Relaxed structures: R-3m NaHF2(01-12) on Ia-3d Y3Al5O12(110)

6 cells of NaHF2(01-12) on 1 of Y3Al5O12(110), with [2-1-10] along [1-1-1]; the film is strained by +3.0% and −1.5% in the plane and +0.8% along its normal. The learned potential PET-MAD placed the film on the substrate, for up to three pairs of terminations. DFT then relaxed up to 6 Å on each side of the interface, with the rest of the substrate held and the rest of the film rigid, and the same atoms of each slab alone.

The interface (50 Al, 84 F, 42 H, 42 Na, 120 O and 30 Y atoms), relaxed in r2SCAN+rVV10:
368
Lattice="10.3752 0 0 -3.4584 9.7819 0 0 0 53.76" pbc="T T F"
O 2.892 2.296 7.184
O 6.025 1.923 7.282
Y 6.268 4.743 7.538
O -0.396 4.885 7.893
Al 4.393 2.214 7.95
O 2.365 5.058 7.961
Y 1.126 3.179 8.052
O 9.148 1.067 8.179
Al 7.525 1.707 8.272
O 2.607 8.514 8.291
Y 0.945 6.583 8.377
O 4.731 6.338 8.52
O 7.456 6.003 8.631
Al 4.174 7.964 8.585
O 7.617 3.453 8.721
O 4.798 3.785 8.712
O 1.243 1.221 9.265
Al -1.569 4.86 9.315
O 0.262 8.615 9.255
Al 3.474 4.933 9.391
Al 10.16 0.236 9.47
Al 1.756 9.605 9.51
O 5.304 8.722 9.641
O 6.725 1.007 9.733
O 4.188 1.4 9.739
O 2.338 3.563 10.078
O -0.522 6.25 10.14
O 2.372 6.262 10.246
Al 2.487 1.818 10.302
O -0.543 3.616 10.27
O -2.572 8.49 10.334
Y 6.206 6.728 10.376
Al -0.863 7.964 10.406
Y 6.189 3.144 10.537
O 4.669 4.9 10.95
O 7.504 4.935 10.978
O 9.819 0.797 11.185
O 2.14 9.021 11.2
Al 9.49 2.49 11.545
Y 0.882 4.869 11.488
Y 7.756 0.021 11.62
Al 2.604 7.348 11.595
O 2.281 1.379 12.028
O 7.802 2.295 12.017
O 4.287 7.559 11.999
O -0.493 8.421 12.119
Y -2.606 9.163 12.549
Y 4.281 0.581 12.628
O 5.27 2.787 12.597
Al 4.314 4.298 12.564
Al 7.79 5.514 12.6
O 6.797 6.979 12.627
O 0.138 3.12 12.825
O 1.591 6.662 12.825
O 2.621 3.998 12.968
O -0.892 5.784 12.968
O 6.45 0.593 13.489
O 5.654 9.189 13.489
Al 1.729 2.446 13.657
Al 6.917 2.446 13.657
Al 0 7.336 13.657
Al 5.188 7.336 13.657
O 7.383 4.298 13.825
O 4.721 5.483 13.825
O 0.837 0.893 14.346
O 0.892 8.889 14.346
O 3.321 1.771 14.489
O -1.592 8.011 14.489
Al 9.511 0.611 14.716
O 8.508 2.062 14.657
Y -0.865 4.28 14.716
Y 2.594 5.502 14.716
O 3.596 7.72 14.657
Al 2.594 9.171 14.716
O 1.263 3.517 15.178
O 0.467 6.264 15.178
O 6.025 2.625 15.346
O 6.08 7.157 15.346
Y 2.594 0 15.775
Al 4.323 2.446 15.775
Y 6.052 4.891 15.775
Al -2.594 7.336 15.775
O 3.925 4.11 16.204
O 8.18 5.672 16.204
O 9.209 0.083 16.372
O 2.895 9.699 16.372
Y 7.781 1.834 16.834
Al 0.865 3.057 16.834
Al 0.865 6.725 16.834
Y 4.323 7.948 16.834
O -0.837 3.518 16.893
O 2.567 6.264 16.893
O 4.021 1.276 17.061
O -2.292 8.506 17.061
O 1.166 1.358 17.204
O 0.563 8.424 17.204
O 7.054 3.833 17.725
O 5.05 5.949 17.725
Al 0 0 17.893
Al 5.188 0 17.893
Al -1.729 4.891 17.893
Al 3.458 4.891 17.893
O 1.867 3.833 18.061
O -0.138 5.949 18.061
O 6.354 1.358 18.582
O 5.751 8.424 18.582
O 9.209 1.276 18.725
O 2.895 8.506 18.725
O 4.35 3.518 18.893
O 7.754 6.264 18.893
Y 2.594 1.834 18.952
Al 6.052 3.057 18.952
Al 6.052 6.725 18.952
Y -0.865 7.948 18.952
O 4.021 0.083 19.414
O -2.292 9.699 19.414
O -1.263 4.11 19.582
O 2.992 5.672 19.582
Y 7.781 0 20.011
Al -0.865 2.446 20.011
Y 0.865 4.891 20.011
Al 2.594 7.336 20.011
O 0.837 2.625 20.44
O 0.892 7.157 20.44
O 6.45 3.517 20.608
O 5.654 6.264 20.608
Al 4.323 0.611 21.07
O 3.321 2.062 21.129
Y 4.323 4.28 21.07
Y 7.781 5.502 21.07
O -1.592 7.72 21.129
Al -2.594 9.171 21.07
O 8.508 1.771 21.297
O 3.596 8.011 21.297
O 6.025 0.893 21.44
O 6.08 8.889 21.44
O 2.196 4.298 21.961
O -0.467 5.483 21.961
Al 1.729 2.446 22.129
Al 6.917 2.446 22.129
Al 0 7.336 22.129
Al 5.188 7.336 22.129
O 1.263 0.593 22.297
O 0.467 9.189 22.297
O 7.814 3.994 22.816
O 4.291 5.782 22.817
O 5.322 3.127 22.942
O 6.784 6.668 22.943
Y 9.507 0.626 23.197
O 0.141 2.819 23.15
Al -0.855 4.276 23.193
Al 2.59 5.492 23.21
O 1.595 6.952 23.151
Y 2.596 9.146 23.169
O 7.368 1.365 23.643
O 4.712 8.412 23.661
O 2.62 2.272 23.805
O -0.89 7.547 23.826
Y 2.558 0.015 24.201
Al 4.312 2.471 24.218
Y 6.06 4.89 24.236
Al -2.593 7.34 24.228
O 4.68 0.794 24.637
O -2.999 8.995 24.698
O -0.55 4.843 24.822
O 2.305 4.948 24.87
Al 7.771 1.842 25.29
Al 4.312 7.943 25.319
O 9.469 1.358 25.376
Y 0.907 3.113 25.368
Y 0.857 6.697 25.366
O 2.603 8.431 25.4
O 4.651 3.594 25.526
O 7.474 6.172 25.499
O 4.666 6.254 25.641
O 7.469 3.524 25.665
Al 5.147 0.074 26.244
O 1.645 1.026 26.197
O 0.17 8.763 26.333
Al -1.704 4.92 26.398
Al 3.514 4.873 26.446
Al -3.445 9.768 26.399
O 6.749 1.007 26.486
O 5.281 8.711 26.579
O -0.627 6.312 27.022
O 2.45 3.445 27.124
O -0.457 3.698 27.101
O 2.295 6.143 27.13
Al 2.759 1.76 27.344
Y 6.046 3.191 27.449
Y 6.152 6.614 27.359
Al -0.976 7.945 27.389
O -2.635 8.395 27.445
O 4.429 1.283 27.476
H 2.59 6.929 27.603
O 7.475 4.984 27.835
O 4.721 4.912 27.871
O 9.891 0.857 27.987
Al 9.457 2.523 28.226
Y 7.784 0.144 28.273
F 2.47 8.681 28.332
Na 0.938 5.029 28.554
O 7.793 2.314 28.666
F 2.216 1.194 28.967
F -0.536 8.152 29.127
F 5.242 7.98 29.362
Na 4.315 0.093 29.456
Na -2.831 9.354 29.54
F -0.2 3.126 29.751
F 5.537 2.798 29.927
Na 7.81 4.377 29.944
Na 3.925 4.455 29.945
H -0.794 6.947 29.916
H 6.012 1.886 30.081
H 2.333 2.054 30.094
H 5.592 6.926 30.119
F 6.368 0.653 30.267
F 2.317 5.848 30.431
F -0.993 6.133 30.413
H -0.478 1.971 30.474
Na 2.831 7.921 30.472
F 5.906 6.077 30.554
F 9.646 1.052 30.741
F 2.616 2.483 30.915
F 0.937 8.958 31.729
F -2.478 8.885 31.837
F 7.742 4.092 32.16
F 4.183 8.831 32.188
F 4.311 4.094 32.279
H -2.559 7.935 32.445
H 0.819 7.956 32.428
Na 6.051 0.612 32.588
Na 2.574 0.66 32.61
H 7.768 3.02 32.642
F 0.629 4.026 32.606
Na 2.412 5.325 32.586
Na -0.937 5.536 32.644
Na 9.452 0.371 32.737
H 4.314 3.072 32.653
Na 6.015 5.463 32.708
H 4.209 7.805 32.699
H 0.686 2.985 32.833
F 0.768 7.079 33.046
F 4.352 1.971 33.114
F 7.771 2.013 33.1
F 4.19 6.782 33.141
F 7.711 6.988 33.089
F 0.756 1.82 33.154
F 2.498 0.254 34.893
F 5.956 0.254 34.893
F 9.414 0.254 34.893
F -0.961 5.145 34.893
F 2.498 5.145 34.893
F 5.956 5.145 34.893
Na 0.818 1.677 35.371
Na 4.277 1.677 35.371
Na 7.735 1.677 35.371
H -0.913 4.121 35.37
H 2.545 4.121 35.37
H 6.004 4.121 35.37
Na 0.818 6.568 35.371
Na 4.277 6.568 35.371
Na 7.735 6.568 35.371
H -0.913 9.012 35.37
H 2.545 9.012 35.37
H 6.004 9.012 35.37
F -0.859 3.1 35.85
F 2.599 3.1 35.85
F 6.058 3.1 35.85
F -0.859 7.991 35.85
F 2.599 7.991 35.85
F 6.058 7.991 35.85
F 0.768 1.373 37.593
F 4.227 1.373 37.593
F 7.685 1.373 37.593
F 0.768 6.263 37.593
F 4.227 6.263 37.593
F 7.685 6.263 37.593
H 0.816 0.349 38.069
H 4.275 0.349 38.069
H 7.733 0.349 38.069
Na -0.911 2.795 38.07
Na 2.547 2.795 38.07
Na 6.006 2.795 38.07
H 0.816 5.239 38.069
H 4.275 5.239 38.069
H 7.733 5.239 38.069
Na -0.911 7.686 38.07
Na 2.547 7.686 38.07
Na 6.006 7.686 38.07
F 0.87 4.219 38.549
F 4.328 4.219 38.549
F 7.787 4.219 38.549
F -2.589 9.11 38.549
F 0.87 9.11 38.549
F 4.328 9.11 38.549
F 2.498 2.491 40.292
F 5.956 2.491 40.292
F 9.415 2.491 40.292
F -0.961 7.382 40.292
F 2.498 7.382 40.292
F 5.956 7.382 40.292
H 2.545 1.467 40.768
H 6.004 1.467 40.768
H 9.462 1.467 40.768
Na 0.818 3.913 40.769
Na 4.277 3.913 40.769
Na 7.735 3.913 40.769
H -0.913 6.358 40.768
H 2.545 6.358 40.768
H 6.004 6.358 40.768
Na -2.64 8.804 40.769
Na 0.818 8.804 40.769
Na 4.277 8.804 40.769
F 2.599 0.446 41.248
F 6.058 0.446 41.248
F 9.516 0.446 41.248
F -0.859 5.337 41.248
F 2.599 5.337 41.248
F 6.058 5.337 41.248
F 0.845 3.609 43.016
F 4.304 3.609 43.016
F 7.762 3.609 43.016
F -2.613 8.5 43.016
F 0.845 8.5 43.016
F 4.304 8.5 43.016
Na 2.574 0.117 43.508
Na 6.032 0.117 43.508
Na 9.49 0.117 43.508
H 0.847 2.567 43.459
H 4.305 2.567 43.459
H 7.763 2.567 43.459
Na -0.885 5.008 43.508
Na 2.573 5.008 43.508
Na 6.032 5.008 43.508
H -2.612 7.458 43.459
H 0.847 7.458 43.459
H 4.305 7.458 43.459
F 0.845 1.533 43.91
F 4.304 1.533 43.91
F 7.762 1.533 43.91
F 0.845 6.424 43.91
F 4.304 6.424 43.91
F 7.762 6.424 43.91
F -0.882 4.787 45.801
F 2.576 4.787 45.801
F 6.035 4.787 45.801
F -0.882 9.678 45.801
F 2.576 9.678 45.801
F 6.035 9.678 45.801
Na 0.846 1.321 46.148
Na 4.304 1.321 46.148
Na 7.763 1.321 46.148
Na 0.846 6.212 46.148
Na 4.304 6.212 46.148
Na 7.763 6.212 46.148
H -0.883 3.681 46.226
H 2.575 3.681 46.226
H 6.034 3.681 46.226
H -0.883 8.572 46.226
H 2.575 8.572 46.226
H 6.034 8.572 46.226
F -0.884 2.659 46.593
F 2.574 2.659 46.593
F 6.033 2.659 46.593
F -0.884 7.55 46.593
F 2.574 7.55 46.593
F 6.032 7.55 46.593

The strained slab of R-3m NaHF2(01-12) alone (84 F, 42 H and 42 Na atoms), relaxed in r2SCAN+rVV10:
168
Lattice="10.3752 0 0 -3.4584 9.7819 0 0 0 30.24" pbc="T T F"
F -1.017 2.986 6.59
F 2.441 2.986 6.59
F 5.899 2.986 6.59
F -1.017 7.878 6.59
F 2.441 7.877 6.59
F 5.899 7.877 6.59
H 2.442 1.973 6.963
H 5.9 1.973 6.964
H 9.358 1.973 6.964
Na 0.712 4.332 7.047
Na 4.17 4.332 7.047
Na 7.629 4.332 7.047
H -1.017 6.864 6.963
H 2.441 6.863 6.963
H 5.899 6.864 6.964
Na -2.747 9.223 7.047
Na 0.712 9.223 7.047
Na 4.17 9.223 7.047
F 2.441 0.857 7.395
F 5.9 0.857 7.395
F 9.358 0.857 7.395
F -1.017 5.747 7.395
F 2.441 5.748 7.395
F 5.9 5.748 7.395
F 0.711 4.111 9.277
F 4.169 4.111 9.277
F 7.628 4.111 9.277
F -2.747 9.002 9.277
F 0.711 9.002 9.277
F 4.169 9.002 9.277
Na 2.442 0.633 9.686
Na 5.9 0.633 9.686
Na 9.358 0.633 9.686
H 0.712 3.072 9.733
H 4.171 3.071 9.731
H 7.628 3.072 9.732
Na -1.017 5.524 9.686
Na 2.441 5.524 9.686
Na 5.9 5.524 9.686
H -2.748 7.962 9.731
H 0.711 7.963 9.732
H 4.171 7.962 9.731
F 0.713 2.031 10.173
F 4.172 2.031 10.173
F 7.63 2.031 10.172
F 0.713 6.922 10.172
F 4.172 6.922 10.172
F 7.63 6.922 10.172
F 2.417 0.306 11.942
F 5.876 0.306 11.942
F 9.334 0.306 11.942
F -1.041 5.197 11.942
F 2.417 5.197 11.942
F 5.875 5.197 11.942
Na 0.738 1.729 12.42
Na 4.196 1.729 12.42
Na 7.654 1.729 12.42
H -0.994 4.173 12.419
H 2.465 4.173 12.419
H 5.923 4.173 12.419
Na 0.738 6.62 12.42
Na 4.196 6.62 12.42
Na 7.654 6.62 12.42
H -0.994 9.064 12.419
H 2.465 9.064 12.419
H 5.923 9.064 12.419
F -0.94 3.153 12.899
F 2.519 3.153 12.899
F 5.977 3.153 12.899
F -0.94 8.043 12.899
F 2.519 8.043 12.899
F 5.977 8.043 12.899
F 0.688 1.425 14.642
F 4.146 1.425 14.642
F 7.605 1.425 14.642
F 0.688 6.316 14.642
F 4.146 6.316 14.642
F 7.605 6.316 14.642
H 0.736 0.401 15.118
H 4.194 0.401 15.118
H 7.652 0.401 15.118
Na -0.992 2.847 15.119
Na 2.467 2.847 15.119
Na 5.925 2.847 15.119
H 0.736 5.292 15.118
H 4.194 5.292 15.118
H 7.652 5.292 15.118
Na -0.992 7.738 15.119
Na 2.467 7.738 15.119
Na 5.925 7.738 15.119
F 0.789 4.271 15.598
F 4.248 4.271 15.598
F 7.706 4.271 15.598
F -2.669 9.162 15.598
F 0.789 9.162 15.598
F 4.248 9.162 15.598
F 2.417 2.543 17.341
F 5.875 2.543 17.341
F 9.334 2.543 17.341
F -1.041 7.434 17.341
F 2.417 7.434 17.341
F 5.875 7.434 17.341
H 2.465 1.519 17.818
H 5.923 1.519 17.818
H 9.382 1.519 17.818
Na 0.738 3.965 17.819
Na 4.196 3.965 17.819
Na 7.654 3.965 17.819
H -0.994 6.41 17.818
H 2.465 6.41 17.818
H 5.923 6.41 17.818
Na -2.721 8.856 17.819
Na 0.738 8.856 17.819
Na 4.196 8.856 17.819
F 2.519 0.498 18.297
F 5.977 0.498 18.297
F 9.435 0.498 18.297
F -0.94 5.389 18.297
F 2.519 5.389 18.297
F 5.977 5.389 18.297
F 0.765 3.661 20.065
F 4.223 3.661 20.065
F 7.682 3.661 20.065
F -2.694 8.552 20.065
F 0.765 8.552 20.065
F 4.223 8.552 20.065
H 0.766 2.619 20.509
H 4.224 2.619 20.509
H 7.683 2.619 20.509
H 0.766 7.51 20.509
H 4.224 7.51 20.509
H 7.683 7.51 20.509
Na 2.493 0.169 20.557
Na 5.951 0.169 20.557
Na 9.41 0.169 20.557
Na -0.966 5.06 20.557
Na 2.493 5.06 20.557
Na 5.951 5.06 20.557
F 0.765 1.585 20.959
F 4.223 1.585 20.959
F 7.681 1.585 20.959
F 0.765 6.476 20.959
F 4.223 6.476 20.959
F 7.681 6.476 20.959
F -0.963 4.84 22.85
F 2.496 4.84 22.85
F 5.954 4.84 22.85
F -0.963 9.731 22.85
F 2.496 9.731 22.85
F 5.954 9.731 22.85
Na 0.765 1.374 23.198
Na 4.224 1.374 23.198
Na 7.682 1.374 23.198
Na 0.765 6.265 23.198
Na 4.224 6.265 23.198
Na 7.682 6.265 23.198
H -0.964 3.733 23.276
H 2.495 3.733 23.276
H 5.953 3.733 23.276
H -0.964 8.624 23.276
H 2.495 8.624 23.276
H 5.953 8.624 23.276
F 2.494 2.711 23.643
F 5.952 2.711 23.643
F 9.41 2.711 23.643
F -0.965 7.602 23.643
F 2.494 7.602 23.643
F 5.952 7.602 23.643
